Relaxed crystal structures

Mn3GaO6 (Ia-3), relaxed in r2SCAN+U:
{"group": "Ia-3", "cell": {"a": 9.398}, "sites": [["Ga", "8a", 0, 0, 0], ["Mn", "24d", 0.2848, 0, 0.25], ["O", "48e", 0.1266, 0.1468, -0.0823]]}

Mn2O3 (C2/c), relaxed in r2SCAN+U:
{"group": "I2/a", "cell": {"a": 9.488, "b": 9.427, "c": 9.484, "beta": 91.1}, "sites": [["Mn", "4a", 0, 0, 0], ["Mn", "4b", 0, 0.5, 0], ["Mn", "4e", 0.25, 0.2836, 0], ["Mn", "4e", 0.25, 0.7843, 0], ["Mn", "8f", 0.2857, -0.0006, 0.2495], ["Mn", "8f", 0.0003, 0.2506, 0.2868], ["O", "8f", 0.1272, 0.1436, -0.0836], ["O", "8f", -0.0906, 0.1349, 0.1519], ["O", "8f", 0.1436, -0.0815, 0.1227], ["O", "8f", 0.3729, -0.1452, 0.4193], ["O", "8f", 0.5786, -0.1241, 0.6447], ["O", "8f", 0.349, 0.0907, 0.6358]]}

Mn15CrO24 (R-3), relaxed in r2SCAN+U:
{"group": "R-3", "cell": {"a": 13.436, "c": 8.104}, "sites": [["Cr", "3a", 0, 0, 0], ["Mn", "9e", 0.5, 0, 0], ["Mn", "18f", -0.1064, 0.0712, 0.3559], ["Mn", "18f", -0.4409, -0.0957, 0.6907], ["O", "18f", -0.0638, -0.1465, 0.1246], ["O", "18f", -0.1581, 0.2035, 0.4361], ["O", "18f", -0.2171, 0.2789, 0.7344], ["O", "18f", 0.0082, 0.2765, 0.7148]]}

Mn15CrO24 (R-3), relaxed in r2SCAN+U:
{"group": "R-3", "cell": {"a": 13.314, "c": 8.254}, "sites": [["Cr", "3a", 0, 0, 0], ["Mn", "9e", 0.5, 0, 0], ["Mn", "18f", -0.1062, 0.072, 0.356], ["Mn", "18f", -0.4414, -0.0945, 0.6892], ["O", "18f", -0.0642, -0.1453, 0.1276], ["O", "18f", -0.1557, 0.202, 0.415], ["O", "18f", -0.216, 0.2786, 0.7359], ["O", "18f", -0.0033, 0.2688, 0.7077]]}

Mn2O3 (C2/c), relaxed in r2SCAN+U:
{"group": "I2/a", "cell": {"a": 7.213, "b": 5.408, "c": 5.386, "beta": 98.84}, "sites": [["Mn", "8f", 0.3444, -0.0039, 0.298], ["O", "8f", 0.4035, 0.8712, 0.6472], ["O", "4e", 0.25, 0.3369, 0.5]]}

NiMn7O12 (C2/c), relaxed in r2SCAN+U:
{"group": "I2/a", "cell": {"a": 9.382, "b": 9.415, "c": 9.398, "beta": 90.27}, "sites": [["Mn", "4a", 0, 0, 0], ["Ni", "4b", 0, 0.5, 0], ["Mn", "4e", 0.25, 0.2829, 0], ["Mn", "4e", 0.25, 0.7859, 0], ["Mn", "8f", 0.2843, 0.0073, 0.2521], ["Mn", "8f", -0.0051, 0.2492, 0.2847], ["O", "8f", 0.1219, 0.1425, -0.0772], ["O", "8f", -0.0826, 0.1209, 0.142], ["O", "8f", 0.1427, -0.079, 0.126], ["O", "8f", 0.3618, -0.1479, 0.4064], ["O", "8f", 0.5867, -0.136, 0.6488], ["O", "8f", 0.3542, 0.0924, 0.632]]}

CoMn7O12 (C2/c), relaxed in r2SCAN+U:
{"group": "I2/a", "cell": {"a": 9.399, "b": 9.442, "c": 9.432, "beta": 90.38}, "sites": [["Mn", "4a", 0, 0, 0], ["Co", "4b", 0, 0.5, 0], ["Mn", "4e", 0.25, 0.2827, 0], ["Mn", "4e", 0.25, 0.7878, 0], ["Mn", "8f", 0.2853, 0.0078, 0.2511], ["Mn", "8f", -0.0047, 0.2478, 0.2856], ["O", "8f", 0.1213, 0.1433, -0.0765], ["O", "8f", -0.0821, 0.12, 0.1423], ["O", "8f", 0.1433, -0.0784, 0.1256], ["O", "8f", 0.3605, -0.1491, 0.4055], ["O", "8f", 0.5856, -0.1359, 0.6504], ["O", "8f", 0.3532, 0.0925, 0.6326]]}
